Relaxed structures: amorphous SiO2/HfO2 with an oxide layer of 50% Dy and 50% Te

Each slab has the added oxide between SiO2 below and HfO2 above. Learned potentials melted, quenched and relaxed it. DFT then relaxed only its middle, for up to 12 steps.

A slab (Dy4Hf24O110Si24Te4), relaxed in r2SCAN:
166
Lattice="10.5 0 0 0 10.5 0 0 0 30" pbc="T T F"
O 0.84 8.941 5.332
O 9.098 7.178 5.574
O 3.725 9.862 5.595
O 5.346 7.885 5.651
O 8.989 4.465 5.836
O 6.382 10.398 5.786
O 1.665 0.791 5.899
O 8.192 1.866 5.991
O 4.191 5.452 6.027
Si 2.143 9.735 6.036
O 2.261 3.598 6.063
O 6.791 5.821 6.052
Si 9.937 8.491 6.111
Si 5.168 9.394 6.219
O 8.937 9.77 6.2
Si 8.383 5.905 6.321
Si 5.375 6.476 6.449
Si 7.77 0.373 6.5
Si 1.586 2.216 6.661
Si 9.028 3.075 6.688
O 0.037 2.566 6.867
Si 2.922 4.879 6.855
O 1.899 6.135 7.094
O 2.336 8.826 7.397
O 10.449 7.977 7.565
O 5.347 9.317 7.847
O 8.534 5.994 7.946
Si 1.474 7.513 7.874
O 2.355 1.893 8.047
O 5.153 6.781 8.046
O 7.542 0.557 8.095
O 8.458 3.424 8.186
O 3.437 4.273 8.286
Si 5.214 8.133 8.962
Si 2.932 2.97 9.101
Si 8.52 4.809 9.056
Si 8.459 0.59 9.45
O 1.574 7.139 9.454
O 9.57 1.791 9.714
O 9.423 9.777 9.689
O 6.633 7.907 9.789
O 4.176 2.487 9.988
O 1.566 3.069 9.983
O 9.76 4.731 10.044
O 7.262 5.259 10.05
O 4.109 8.39 10.084
O 7.349 0.617 10.633
Si 0.427 2.087 10.614
Si 6.808 6.645 10.808
O 0.883 0.571 11.02
Si 1.366 7.131 11.069
Si 10.294 9.841 11.078
O 0.492 8.446 11.431
O 5.316 6.487 11.478
Si 10.183 4.583 11.604
Si 4.226 7.711 11.58
O 0.703 5.814 11.734
Te 4.624 2.712 11.87
O 0.025 3.034 11.876
O 2.764 7.144 11.864
O 4.584 0.796 11.993
O 7.851 7.025 12.013
Si 7.773 0.529 12.203
O 9.205 10.209 12.248
O 3.071 3.138 12.624
O 7.942 2.018 12.745
O 9.001 4.82 12.713
O 4.604 8.77 12.715
O 6.705 10.226 13.114
Si 5.064 10.26 13.163
Si 8.318 6.203 13.345
Hf 7.461 3.453 14.027
O 7.13 5.491 14.162
O 9.371 6.959 14.288
O 4.45 0.192 14.572
O 5.72 2.758 14.58
O 0.747 1.053 14.677
Te 9.793 10.489 14.981
O 0.345 8.887 15.219
O 8.622 3.121 15.469
Si 10.23 7.39 15.637
Hf 4.439 1.781 15.826
O 0.958 6.437 16.08
O 2.965 3.253 16.174
O 6.008 6.882 16.642
Dy 1.204 1.971 16.738
O 9.648 0.592 16.761
O 2.857 0.686 16.82
Te 2.849 9.159 16.844
Dy 2.729 5.36 16.937
O 9.289 7.627 16.922
O 5.84 1.091 17.017
Te 7.393 5.706 17.003
Dy 7.867 2.046 17.175
O 3.533 7.331 17.185
O 6.451 4.036 17.3
O 4.388 9.444 17.927
O 1.716 9.055 18.428
Hf 5.178 7.526 18.528
O 9.34 2.587 18.674
O 4.264 5.474 18.708
Dy 0.115 7.316 18.721
O 1.538 2.589 18.815
O 1.562 5.521 18.814
O 6.864 6.082 18.84
O 4.27 2.252 18.925
O 9.389 5.476 18.863
O 6.548 9.147 18.939
Hf 5.451 0.478 19.07
O 6.794 2.142 19.138
Hf 5.423 3.867 19.299
Hf 0.078 3.964 19.468
O 3.865 7.622 20.114
O 9.136 7.655 20.235
O 3.866 0.224 20.288
O 9.059 0.271 20.281
Hf 2.749 2.162 20.384
Hf 2.871 5.744 20.428
Hf 8.259 2.04 20.508
Hf 8.082 5.821 20.516
Hf 7.844 9.183 20.505
Hf 2.479 9.258 20.475
O 3.913 3.969 20.707
O 6.658 4.175 20.84
O 1.419 7.44 20.842
O 6.562 0.439 20.925
O 1.472 0.484 20.931
O 9.222 3.903 20.924
O 1.448 3.997 20.976
O 6.703 7.386 20.997
O 2.573 2.212 22.58
O 7.821 2.223 22.571
O 2.575 5.718 22.578
O 7.825 5.709 22.571
O 2.571 9.214 22.579
O 7.819 9.21 22.57
O 0.047 2.216 22.765
O 5.295 2.216 22.766
O 0.05 5.717 22.77
O 5.298 5.714 22.764
O 0.045 9.216 22.765
O 5.294 9.216 22.767
Hf 1.164 0.465 23.061
Hf 6.411 0.466 23.054
Hf 1.167 3.965 23.062
Hf 6.418 3.965 23.057
Hf 1.166 7.466 23.063
Hf 6.413 7.465 23.053
Hf 3.833 2.213 24.162
Hf 9.079 2.215 24.155
Hf 3.835 5.713 24.16
Hf 9.079 5.713 24.157
Hf 3.829 9.213 24.162
Hf 9.078 9.213 24.154
O 2.538 0.464 24.533
O 7.788 0.467 24.519
O 2.543 3.967 24.532
O 7.791 3.967 24.532
O 2.541 7.467 24.535
O 7.789 7.462 24.523
O 4.981 0.465 24.586
O 10.228 0.465 24.583
O 4.985 3.964 24.584
O 10.232 3.963 24.585
O 4.983 7.464 24.583
O 10.23 7.466 24.587

A slab (Dy4Hf24O110Si24Te4), relaxed in r2SCAN:
166
Lattice="10.5 0 0 0 10.5 0 0 0 30" pbc="T T F"
O 9.739 0.756 5.375
O 1.187 9.284 5.504
O 9.006 8.667 5.702
O 8.738 3.546 5.802
O 8.251 6.157 5.786
Si 10.173 9.781 5.961
O 3.973 8.956 6.104
O 6.047 0.08 6.22
O 2.245 6.961 6.161
Si 9.345 2.083 6.285
O 5.645 2.652 6.311
O 3.972 4.904 6.311
O 6.487 8.022 6.373
Si 2.411 8.58 6.376
Si 8.047 7.609 6.5
Si 8.325 4.835 6.723
O 3.032 2.526 6.829
Si 5.438 9.182 6.779
Si 4.377 3.445 6.943
Si 6.451 1.424 7.023
O 0.265 2.458 6.951
O 8.058 1.578 7.146
Si 2.793 5.747 7.09
Si 1.647 2.975 7.584
O 1.712 4.614 7.562
O 6.914 4.845 7.57
O 10.213 9.863 7.582
O 9.506 5.06 7.836
O 2.159 9.079 7.912
O 8.411 7.379 8.109
O 3.34 6.514 8.402
O 5.422 9.258 8.422
O 4.755 3.789 8.503
O 0.404 7.352 8.505
Si 0.667 8.96 8.526
O 5.941 1.275 8.556
Si 9.608 6.411 8.734
O 1.731 2.239 9.013
Si 6.05 4.673 8.951
O 3.507 0.415 9.197
Si 5.073 0.094 9.252
O 5.493 5.983 9.697
Si 2.07 0.84 9.798
O 0.956 10.071 9.769
Si 3.951 6.47 9.912
O 7.024 3.928 10.001
O 9.274 6.164 10.261
O 8.085 1.643 10.572
O 4.049 7.92 10.641
O 3.035 5.49 10.805
O 5.471 10.197 10.769
Si 7.796 3.148 11.167
O 2.352 1.249 11.338
Te 8.747 0.107 11.473
O 9.224 3.861 11.546
Si 4.658 9.05 11.618
Si 9.576 5.496 11.726
O 0.649 5.8 11.937
O 10.239 1.018 12.067
Si 2.134 5.163 12.141
O 1.842 3.586 12.287
O 3.443 9.73 12.442
O 6.876 2.967 12.469
Si 3.207 0.812 12.66
O 5.691 8.572 12.738
O 4.638 1.543 12.859
O 8.633 6.044 12.86
O 7.805 0.115 13.035
Hf 0.743 2.297 13.248
O 2.881 5.786 13.425
Si 5.65 2.657 13.477
O 4.853 4.053 13.609
O 2.212 1.124 13.896
O 5.754 6.459 14.166
Si 5.61 8.066 14.267
O 0.408 3.799 14.617
O 9.637 1.604 14.756
O 6.304 2.117 14.879
Te 4.127 5.239 14.914
Dy 7.974 6.228 14.867
O 9.742 7.608 15.056
O 6.952 8.525 15.096
Dy 7.705 0.247 15.2
O 4.395 8.453 15.247
O 3.325 3.489 15.656
O 8.407 4.082 15.778
Te 9.951 2.994 16.02
O 5.818 4.849 16.061
O 1.286 9.217 16.247
Dy 3.334 9.771 16.59
Hf 6.623 3.221 16.681
Te 10.253 8.268 16.69
O 9.025 9.78 16.768
O 8.056 1.662 17.019
O 5.476 10.313 17.004
Si 3.385 2.894 17.144
O 7.963 6.736 17.114
O 2.292 1.661 17.305
Dy 6.069 8.08 17.309
O 4.921 2.291 17.446
O 4.045 8.226 18.247
O 3.148 3.999 18.299
O 7.061 4.154 18.52
Hf 8.743 0.495 18.588
O 10.066 4.909 18.614
O 7.113 9.615 18.68
Hf 8.276 5.829 18.817
O 0.075 9.943 18.786
O 3.367 0.038 18.897
Hf 5.433 0.618 18.883
Hf 1.489 0.949 19.103
O 10.094 1.984 19.138
O 6.528 7.014 19.354
O 7.197 1.539 19.555
O 9 7.405 20.019
O 1.75 7.643 19.979
Hf 3.36 8.804 20.034
O 4.843 2.275 20.096
Hf 0.036 3.777 20.143
Hf 3.406 3.805 20.25
O 1.829 2.435 20.279
Hf 6.645 3.344 20.32
Hf 0.103 8.61 20.325
Hf 7.21 8.543 20.358
O 5.297 9.707 20.595
O 8.577 4.463 20.719
O 8.773 9.953 20.717
O 5.185 4.737 20.773
O 1.678 4.852 20.779
O 1.708 10.09 20.753
O 3.459 3.527 22.394
O 6.947 3.524 22.398
O 10.434 3.526 22.392
O 3.469 8.778 22.387
O 6.959 8.775 22.392
O 10.449 8.777 22.39
O 3.454 0.806 22.581
O 6.953 0.806 22.59
O 10.45 0.804 22.583
O 3.457 6.053 22.591
O 6.953 6.055 22.596
O 10.451 6.052 22.59
Hf 1.702 4.946 22.875
Hf 5.204 4.94 22.884
Hf 8.699 4.939 22.881
Hf 1.703 10.195 22.867
Hf 5.205 10.191 22.871
Hf 8.7 10.19 22.874
Hf 3.451 2.276 23.976
Hf 6.949 2.277 23.983
Hf 10.446 2.277 23.975
Hf 3.46 7.531 23.975
Hf 6.957 7.531 23.982
Hf 10.455 7.529 23.976
O 1.693 3.576 24.342
O 1.71 8.829 24.339
O 1.7 1.136 24.393
O 5.196 1.131 24.398
O 8.701 1.131 24.401
O 5.198 3.574 24.36
O 8.692 3.574 24.358
O 1.706 6.389 24.399
O 5.204 6.385 24.407
O 8.708 6.384 24.405
O 5.21 8.827 24.351
O 8.705 8.826 24.353

A slab (Dy4Hf24O110Si24Te4), relaxed in r2SCAN:
166
Lattice="10.5 0 0 0 10.5 0 0 0 29" pbc="T T F"
O 8.508 2.124 5.049
O 0.157 7.94 5.016
O 2.84 7.321 5.099
O 8 7.351 5.059
O 0.565 1.267 5.203
O 2.162 9.77 5.213
O 5.884 2.443 5.288
O 5.411 6.386 5.264
O 3.276 1.653 5.419
O 7.429 4.682 5.417
O 9.048 9.944 5.414
Si 1.643 8.293 5.596
Si 9.534 1 5.682
Si 7.337 3.072 5.722
Si 6.974 6.236 5.735
Si 9.2 8.319 5.665
Si 1.981 0.748 5.828
Si 3.934 6.487 5.958
Si 4.66 1.943 6.238
O 3.195 5.057 6.183
O 4.979 0.571 7.054
O 1.437 8.235 7.193
O 9.583 1.3 7.285
O 7.467 2.858 7.33
O 4.41 3.12 7.327
O 7.012 6.582 7.336
O 9.196 7.953 7.268
O 4.149 7.168 7.4
O 1.915 0.639 7.474
Si 3.121 4.091 7.471
O 1.792 3.168 7.603
O 7.395 0.229 7.9
Si 8.22 1.629 8.088
Si 5.835 0.018 8.307
Si 8.152 7.243 8.297
Si 1.863 1.843 8.565
O 5.515 8.987 8.603
O 3.337 4.896 8.82
Si 4.339 7.923 8.794
Si 1.527 8.373 8.784
O 8.739 6.053 9.21
O 3.037 8.799 9.172
O 0.518 9.497 9.248
O 7.861 8.466 9.319
O 0.509 1.526 9.496
O 5.655 0.954 9.581
O 8.338 2.164 9.607
O 1.186 7.056 9.684
O 2.985 1.857 9.766
O 4.592 6.836 9.961
Si 3.935 5.358 10.233
Si 0.326 0.135 10.362
Si 8.791 5.845 10.816
Si 8.164 8.908 10.836
O 9.428 9.993 11.043
Si 5.976 0.679 11.128
Si 8.15 2.806 11.11
O 4.889 4.463 11.112
O 7.932 4.484 11.146
Si 1.216 6.324 11.132
O 2.552 5.383 11.171
Si 2.925 1.283 11.317
O 10.319 5.503 11.253
O 1.61 0.256 11.408
O 6.855 9.789 11.356
O 8.406 7.366 11.497
O 4.398 0.538 11.657
O 6.798 1.978 11.685
O 9.439 2.522 11.984
O 2.767 2.35 12.549
O 1.336 7.176 12.499
Dy 4.108 4.568 13.103
O 3.742 6.609 13.566
Dy 0.046 2.629 13.811
Si 2.162 6.674 13.852
O 1.859 5.037 14.206
O 9.704 0.718 14.281
Te 4.293 1.434 14.252
Te 9.597 9.367 14.327
O 6.143 4.174 14.399
Te 7.887 5.333 14.486
O 8.958 3.86 14.72
O 7.812 9.103 14.886
O 3.899 3.212 15.011
O 1.619 7.626 15.027
O 2.911 0.646 15.211
O 9.255 6.658 15.439
O 5.458 0.771 15.637
O 0.843 2.805 15.898
Hf 2.245 4.154 16.133
O 10.176 9.264 16.122
O 7.042 5.598 16.228
Hf 5.558 4.02 16.405
Te 7.608 0.855 16.56
O 4.134 5.406 16.582
Hf 0.348 7.363 16.598
Dy 7.53 7.771 16.682
O 1.688 5.882 17.012
Hf 3.84 0.465 17.123
O 6.875 2.44 17.267
O 4.391 2.492 17.404
O 4.218 9.007 17.381
O 6.868 9.855 17.512
Hf 3.438 7.048 17.724
O 8.918 0.953 18.002
O 2.086 3.474 18.018
O 9.198 7.434 17.977
O 1.71 8.176 18.034
O 2.151 0.44 18.171
Dy 0.538 1.925 18.164
O 5.93 4.373 18.541
O 5.611 7.258 18.454
O 4.88 0.548 18.971
Hf 5.453 2.459 19.188
Hf 5.509 9.197 19.246
O 3.499 5.962 19.407
O 0.332 5.601 19.471
Hf 1.698 9.503 19.58
Hf 1.937 4.475 19.683
O 0.11 0.33 19.78
Hf 9.364 6.747 19.803
Hf 5.602 5.732 19.858
Hf 8.608 0.415 19.998
O 7.42 9.186 20.039
O 7.286 1.978 20.122
O 0.555 3.036 20.121
O 3.697 8.685 20.078
O 3.898 3.263 20.176
O 7.449 6.224 20.169
O 0.196 8.262 20.23
O 2.064 4.503 21.773
O 5.561 4.51 21.77
O 9.062 4.504 21.768
O 2.065 9.751 21.772
O 5.562 9.758 21.768
O 9.059 9.754 21.769
O 2.062 1.974 21.965
O 5.561 1.981 21.963
O 9.063 1.977 21.965
O 2.062 7.224 21.966
O 5.562 7.231 21.969
O 9.062 7.226 21.959
Hf 0.313 3.091 22.254
Hf 3.811 3.094 22.254
Hf 7.312 3.095 22.252
Hf 0.312 8.34 22.251
Hf 3.81 8.343 22.256
Hf 7.313 8.345 22.252
Hf 2.061 0.504 23.356
Hf 5.561 0.508 23.353
Hf 9.06 0.506 23.354
Hf 2.061 5.754 23.358
Hf 5.561 5.758 23.357
Hf 9.061 5.757 23.352
O 0.312 4.461 23.726
O 3.813 4.462 23.729
O 7.312 4.463 23.725
O 0.31 9.71 23.723
O 3.813 9.712 23.729
O 7.312 9.713 23.727
O 0.311 1.652 23.784
O 3.811 1.654 23.78
O 7.31 1.655 23.778
O 0.309 6.903 23.78
O 3.809 6.904 23.784
O 7.315 6.905 23.779

A slab (Dy4Hf24O110Si24Te4), relaxed in r2SCAN:
166
Lattice="10.5 0 0 0 10.5 0 0 0 30" pbc="T T F"
O 2.934 7.616 5.231
O 2.021 5.082 5.385
O 2.283 10.496 5.599
O 10.009 3.853 5.75
O 4.697 5.555 5.789
Si 3.159 6.142 5.915
O 1.854 2.555 6.005
O 7.084 4.106 6.006
Si 2.674 8.983 6.113
Si 1.091 3.98 6.183
O 6.705 0.15 6.364
Si 2.622 1.268 6.583
O 4.266 1.364 6.571
Si 8.585 3.684 6.596
O 9.384 10.019 6.56
Si 6.032 5.204 6.679
O 4.204 9.258 6.691
O 8.49 2.088 6.94
O 6.965 6.523 6.933
O 1.292 8.655 6.945
Si 5.177 0.056 6.97
Si 8.154 0.487 7.091
O 9.471 7.399 7.163
Si 10.236 8.835 7.356
O 2.877 6.383 7.502
O 1.141 4.42 7.749
O 8.774 4.814 7.777
Si 8.352 6.4 7.795
O 2.164 1.002 8.143
O 5.543 4.683 8.153
O 5.476 10.496 8.533
Si 2.068 5.465 8.566
O 8.065 0.122 8.669
O 10.206 9.215 8.936
O 3.199 4.57 9.32
O 8.084 6.797 9.326
Si 4.782 4.575 9.563
O 1.177 6.284 9.625
Si 2.306 0.963 9.779
Si 5.059 9.986 9.978
O 5.102 8.373 10.097
Si 7.792 0.472 10.219
O 5.441 3.251 10.224
O 0.847 0.573 10.282
O 7.865 2.084 10.332
O 3.52 10.436 10.274
Si 10.437 9.747 10.458
O 2.61 2.311 10.588
O 5.05 5.783 10.624
O 6.327 0.035 10.848
O 7.638 4.637 10.814
Si 8.127 6.179 10.822
Si 6.901 3.21 10.936
O 8.967 10.217 11.029
Si 0.704 5.811 11.137
O 0.845 4.187 11.187
Si 5.427 7.256 11.207
O 9.639 6.225 11.365
O 7.006 7.086 11.616
O 0.694 8.877 11.56
Si 2.055 3.253 11.785
O 1.689 6.364 12.25
O 3.277 4.024 12.441
O 6.597 2.882 12.497
O 4.472 7.455 12.5
Dy 2.253 8.236 12.849
O 1.227 2.362 12.964
O 9.066 3.246 13.325
Dy 4.677 5.263 13.445
Si 7.498 3.394 13.745
O 7 4.898 14.028
O 8.653 7.455 14.124
Te 0.244 3.402 14.254
O 0.873 7.799 14.585
O 4.721 3.57 14.925
Te 9.751 8.729 14.879
O 3.354 9.115 14.87
O 7.271 2.37 15.017
O 5.448 6.851 15.073
O 2.844 5.459 15.16
Te 5.437 8.692 15.288
O 10.265 2.113 15.511
Si 3.39 4.037 15.731
Dy 7.648 6.281 15.661
O 1.057 10.318 15.726
O 2.131 3.023 15.763
O 9.587 4.946 16.218
Si 2.452 9.614 16.156
O 7.108 8.494 16.388
Dy 1.172 6.364 16.467
Te 6.242 2.772 16.565
O 9.772 7.718 16.553
Hf 1.201 1.567 16.908
O 6.95 4.476 16.891
O 3.03 0.454 16.964
O 2.205 8.295 17.101
O 4.803 8.71 17.106
O 4.019 4.207 17.198
O 7.899 2.35 17.698
O 5.59 0.632 17.889
Hf 8.898 4.353 17.926
O 8.684 9.725 17.964
Hf 6.58 9.495 18.238
O 7.938 6.204 18.273
O 0.434 0.338 18.454
O 2.348 2.499 18.501
O 10.251 2.848 18.466
O 10.421 5.953 18.514
O 2.475 6.154 18.452
Hf 9.277 7.781 18.548
Hf 3.627 7.979 18.693
Hf 8.961 1.013 18.838
Hf 3.863 1.09 18.915
O 5.118 6.374 18.888
Hf 4.001 4.717 19.047
O 2.827 9.767 19.284
O 4.978 2.988 19.408
O 5.295 8.958 19.672
O 7.427 0.232 19.892
O 0.326 8.113 19.856
O 7.752 8.068 19.891
Hf 6.775 6.203 20.027
Hf 1.042 2.87 20.143
Hf 1.209 6.187 20.169
O 7.542 4.245 20.279
Hf 1.04 10.013 20.257
O 2.515 4.458 20.402
O 2.242 1.218 20.592
O 3.034 7.48 20.574
O 10.042 1.178 20.65
O 4.853 0.919 20.755
O 10.443 4.543 20.752
Hf 6.003 3.006 21.235
O 5.145 5.039 21.262
Hf 6.102 9.875 21.395
O 7.687 6.324 21.855
O 5.622 7.798 22.046
O 2.095 9.606 22.045
O 7.098 1.579 22.056
O 1.73 2.962 22.17
O 1.949 6.222 22.185
O 10.106 9.581 22.168
Hf 3.306 0.97 22.307
Hf 8.945 4.65 22.424
O 9.991 6.44 22.422
Hf 8.912 0.827 22.459
O 4.354 2.788 22.459
Hf 3.249 4.583 22.484
Hf 3.537 8.007 22.493
O 9.601 2.746 22.664
O 4.533 9.93 22.731
Hf 8.608 7.949 22.83
O 7.605 9.743 22.828
O 7.036 4.162 23.204
Hf 6.162 6.026 23.283
O 4.167 6.173 23.545
Hf 0.913 9.679 23.758
Hf 0.737 2.794 23.864
Hf 0.852 6.332 23.883
O 2.125 1.011 23.97
O 2.206 8.058 24.123
O 10.121 0.829 24.152
O 2.118 4.437 24.193
O 10.142 4.62 24.205
O 7.438 7.153 24.235
O 10.179 8.09 24.308

A slab (Dy4Hf24O110Si24Te4), relaxed in r2SCAN:
166
Lattice="10.5 0 0 0 10.5 0 0 0 30" pbc="T T F"
O 0.076 7.246 5.337
O 2.615 6.814 5.513
O 3.907 4.44 5.917
O 7.717 6.801 5.866
O 5.443 2.107 6.003
O 1.752 9.341 5.979
O 6.523 4.466 6.054
Si 1.427 7.761 6.088
O 3.986 0.092 6.163
O 5.176 6.732 6.155
Si 3.738 6.014 6.345
Si 9.23 7.217 6.266
O 6.92 10.473 6.349
Si 5.208 3.607 6.48
O 9.103 8.836 6.452
Si 6.545 5.991 6.622
Si 5.449 0.635 6.683
Si 2.524 10.424 6.91
O 1.488 1.186 7.136
Si 8.323 10.082 7.12
O 9.348 0.839 7.322
O 9.539 5.99 7.31
O 10.342 3.313 7.35
O 1.266 7.563 7.705
Si 0.108 1.765 7.831
O 3.376 6.123 7.93
O 5.057 3.62 8.097
Si 10.142 4.735 8.131
O 5.37 0.556 8.302
O 6.45 5.825 8.273
O 2.964 9.984 8.429
O 7.96 9.428 8.546
O 1.083 5.178 8.741
Si 2.001 6.512 8.701
Si 5.653 4.68 9.16
Si 4.172 0.146 9.308
O 0.252 1.855 9.399
O 9.141 4.749 9.416
Si 8.759 9.044 9.922
O 9.179 7.468 9.961
O 4.396 5.161 10.098
O 10.134 9.908 10.149
O 3.587 1.31 10.227
O 6.582 3.798 10.162
O 2.143 7.165 10.179
O 4.808 9.452 10.228
Si 9.104 5.918 10.541
Si 0.025 0.906 10.667
O 7.778 9.468 11.16
O 9.245 1.474 11.447
O 7.781 5.862 11.424
O 1.34 1.079 11.55
O 10.374 5.546 11.514
Si 2.852 1.716 11.629
O 2.934 3.369 11.606
Si 3.908 4.666 11.568
Si 6.38 3.363 11.714
Si 4.821 8.81 11.697
Si 2.387 7.267 11.777
O 5.752 1.947 11.995
O 5.651 7.474 11.968
O 3.282 8.558 12.135
O 3.058 5.865 12.266
O 5.308 4.444 12.384
O 7.791 3.36 12.553
Si 7.271 9.786 12.649
O 5.613 9.873 12.712
Si 8.652 2.015 12.83
O 1.103 7.431 12.802
O 3.379 1.135 13.004
Hf 7.159 6.694 13.061
O 7.724 0.703 13.345
Te 0.295 5.784 13.386
O 7.676 8.587 13.626
O 9.742 2.33 13.938
O 9.154 6.462 13.873
Dy 5.186 1.244 13.982
O 6.467 5.595 14.517
Te 9.754 9.716 15.187
O 6.901 2.809 15.595
O 0.834 6.366 15.646
O 3.866 1.835 15.706
Dy 9.706 2.796 15.975
O 0.846 9.733 16.126
O 5.945 10.388 16.124
O 8.894 0.622 16.173
Hf 6.819 4.769 16.182
O 8.839 4.915 16.313
O 8.971 8.389 16.27
O 1.19 2.309 16.544
O 5.696 6.763 16.721
Te 3.893 6.232 16.838
Hf 9.884 6.583 16.805
Hf 6.982 1.319 16.945
Te 2.934 2.455 17.121
O 5.042 4.303 17.112
O 3.557 8.076 17.428
Dy 5.797 8.778 17.669
O 8.456 2.621 17.843
Dy 1.763 9.381 18.041
O 3.01 0.807 18.291
O 7.62 7.793 18.423
O 0.01 7.942 18.375
O 5.79 1.996 18.53
O 7.152 5.204 18.6
O 10.277 5.436 18.578
O 7.34 10.426 18.612
O 3.736 5.679 18.657
O 0.072 0.108 18.98
Hf 8.992 9.228 19.003
Hf 5.452 4.037 19.136
Hf 8.935 3.972 19.237
O 5.338 7.887 19.822
O 10.262 2.641 19.967
O 3.823 3.16 19.976
O 2.023 8.085 19.951
Hf 7.128 6.751 20.104
Hf 3.542 1.334 20.245
Hf 7.009 1.274 20.178
O 7.208 3.209 20.198
Hf 0.234 6.729 20.167
Hf 3.568 6.898 20.286
Si 0.035 1.102 20.355
O 8.95 8.044 20.553
O 5.268 0.395 20.714
O 8.944 0.416 20.711
O 5.412 5.448 20.702
O 8.855 5.476 20.723
O 1.648 0.674 20.751
O 1.834 5.642 20.753
O 0.073 1.47 22.382
O 3.564 1.47 22.382
O 7.07 1.465 22.38
O 0.076 6.717 22.363
O 3.559 6.718 22.364
O 7.07 6.712 22.361
O 0.071 4.188 22.575
O 3.571 4.189 22.575
O 7.071 4.183 22.566
O 0.074 9.442 22.565
O 3.57 9.442 22.565
O 7.071 9.438 22.558
Hf 5.322 5.3 22.849
Hf 8.821 5.299 22.849
Hf 1.821 0.061 22.862
Hf 5.322 0.055 22.857
Hf 8.823 0.055 22.858
Hf 1.821 5.305 22.854
Hf 0.073 7.965 23.95
Hf 7.072 7.964 23.945
Hf 0.071 2.718 23.969
Hf 3.571 2.719 23.968
Hf 7.071 2.716 23.965
Hf 3.57 7.967 23.95
O 1.82 1.423 24.345
O 5.322 1.42 24.335
O 8.821 1.418 24.337
O 1.82 6.673 24.328
O 5.32 6.671 24.315
O 8.823 6.668 24.317
O 1.821 3.868 24.388
O 5.324 3.865 24.387
O 8.818 3.863 24.387
O 1.822 9.115 24.381
O 5.324 9.111 24.377
O 8.82 9.108 24.375
